Relaxed structures: Pnma NdRhO3(100) on P63mc BeO(10-10)

2 cells of NdRhO3(100) on 7 of BeO(10-10), with [001] along [1-21-3]; the film is strained by +3.4% and −4.2% in the plane and +0.9% along its normal. The learned potential PET-MAD placed the film on the substrate, for up to three pairs of terminations. DFT then relaxed up to 6 Å on each side of the interface, with the rest of the substrate held and the rest of the film rigid, and the same atoms of each slab alone.

The strained slab of Pnma NdRhO3(100) alone (32 Nd, 96 O and 32 Rh atoms), relaxed in r2SCAN+rVV10:
160
Lattice="2.6887 4.3662 0 -13.4435 8.7324 0 0 0 35.84" pbc="T T F"
O -1.769 1.542 6.624
O -4.88 3.586 6.623
O -8.49 5.908 6.623
O -11.601 7.952 6.623
Nd 0.507 1.12 7.175
Nd -6.215 5.487 7.175
O -1.739 5.178 7.514
O -8.461 9.544 7.514
O 1.973 3.535 7.61
O -4.749 7.902 7.611
Rh 0.146 4.507 7.742
Rh -3.109 6.631 7.736
Rh -6.576 8.873 7.742
Rh -9.83 10.998 7.736
Nd -2.911 3.201 7.835
Nd -9.633 7.567 7.835
O -0.418 2.681 8.785
O -4.48 5.331 8.8
O -7.139 7.048 8.785
O -11.202 9.697 8.8
O 0.27 5.136 9.593
O -2.583 7.034 9.585
O -6.451 9.503 9.593
O -9.305 11.401 9.585
Nd 1.664 3.035 10.087
Nd -5.058 7.401 10.087
O -2.701 3.567 10.242
O -9.422 7.934 10.242
Rh -1.265 2.096 10.544
Rh -4.623 4.293 10.548
Rh -7.987 6.462 10.544
Rh -11.345 8.66 10.548
O 0.152 0.599 10.724
O -6.569 4.966 10.724
Nd -1.564 5.474 11.029
Nd -8.286 9.84 11.029
O -0.048 3.257 11.725
O -4.129 5.912 11.716
O -6.77 7.624 11.725
O -10.851 10.279 11.716
O -2.042 1.504 12.377
O -4.788 3.335 12.377
O -8.764 5.87 12.377
O -11.51 7.701 12.377
Nd 0.473 1.142 13.04
Nd -6.249 5.508 13.04
O -1.886 4.968 13.308
O -8.607 9.335 13.308
Rh 0.067 4.272 13.499
Rh -3.295 6.455 13.501
Rh -6.655 8.638 13.499
Rh -10.017 10.821 13.501
O 2.021 3.574 13.695
O -4.701 7.94 13.695
Nd -3.03 3.035 13.956
Nd -9.752 7.401 13.956
O -0.502 2.67 14.627
O -4.488 5.201 14.618
O -7.224 7.036 14.627
O -11.21 9.568 14.618
O 0.215 5.203 15.317
O -2.519 7.038 15.308
O -6.507 9.569 15.317
O -9.24 11.404 15.308
Nd 1.674 3.033 15.98
Nd -5.047 7.4 15.98
O -2.684 3.574 16.243
O -9.405 7.94 16.243
Rh -1.279 2.087 16.435
Rh -4.637 4.27 16.437
Rh -8.001 6.453 16.435
Rh -11.359 8.636 16.437
O 0.131 0.601 16.628
O -6.591 4.967 16.628
Nd -1.543 5.505 16.895
Nd -8.265 9.871 16.895
O -0.086 3.34 17.558
O -4.065 5.871 17.561
O -6.807 7.706 17.558
O -10.787 10.237 17.561
O -2.042 1.504 18.252
O -4.788 3.335 18.251
O -8.764 5.87 18.252
O -11.51 7.701 18.251
Nd 0.473 1.142 18.914
Nd -6.249 5.508 18.914
O -1.886 4.968 19.182
O -8.607 9.335 19.182
Rh 0.067 4.272 19.373
Rh -3.295 6.455 19.375
Rh -6.655 8.638 19.373
Rh -10.017 10.821 19.375
O 2.021 3.574 19.569
O -4.701 7.94 19.569
Nd -3.03 3.035 19.831
Nd -9.752 7.401 19.831
O -0.502 2.67 20.501
O -4.488 5.201 20.492
O -7.224 7.036 20.501
O -11.21 9.568 20.492
O 0.215 5.203 21.191
O -2.519 7.038 21.182
O -6.507 9.569 21.191
O -9.24 11.404 21.182
Nd 1.674 3.033 21.854
Nd -5.047 7.4 21.854
O -2.684 3.574 22.117
O -9.405 7.94 22.117
Rh -1.279 2.087 22.309
Rh -4.637 4.27 22.311
Rh -8.001 6.453 22.309
Rh -11.359 8.636 22.311
O 0.131 0.601 22.502
O -6.591 4.967 22.502
Nd -1.543 5.505 22.769
Nd -8.265 9.871 22.769
O -0.086 3.34 23.432
O -4.065 5.871 23.435
O -6.807 7.706 23.432
O -10.787 10.237 23.435
O -2.042 1.504 24.126
O -4.788 3.335 24.125
O -8.764 5.87 24.126
O -11.51 7.701 24.125
Nd 0.463 1.096 24.83
Nd -6.259 5.463 24.83
O -1.835 4.995 25.107
O -8.556 9.362 25.107
Rh 0.095 4.276 25.301
Rh -3.281 6.47 25.303
Rh -6.626 8.642 25.301
Rh -10.002 10.836 25.303
O 1.994 3.536 25.637
O -4.728 7.902 25.637
Nd -3.03 3.028 25.745
Nd -9.752 7.394 25.745
O -0.579 2.672 26.292
O -4.4 5.132 26.284
O -7.301 7.039 26.292
O -11.122 9.498 26.284
O 0.265 5.28 27.093
O -2.461 7.056 27.097
O -6.457 9.646 27.093
O -9.183 11.422 27.097
Rh -1.085 2.252 28.145
Nd 1.788 3.183 28.096
Rh -4.553 4.499 28.134
Rh -7.807 6.618 28.145
Nd -4.934 7.549 28.096
Rh -11.275 8.866 28.134
O -2.737 3.515 28.255
O -9.459 7.881 28.255
O 0.296 0.823 28.384
O -6.426 5.189 28.384
Nd -1.506 5.467 28.75
Nd -8.228 9.833 28.75
O -0.226 3.517 29.335
O -3.795 5.825 29.325
O -6.948 7.883 29.335
O -10.517 10.192 29.325
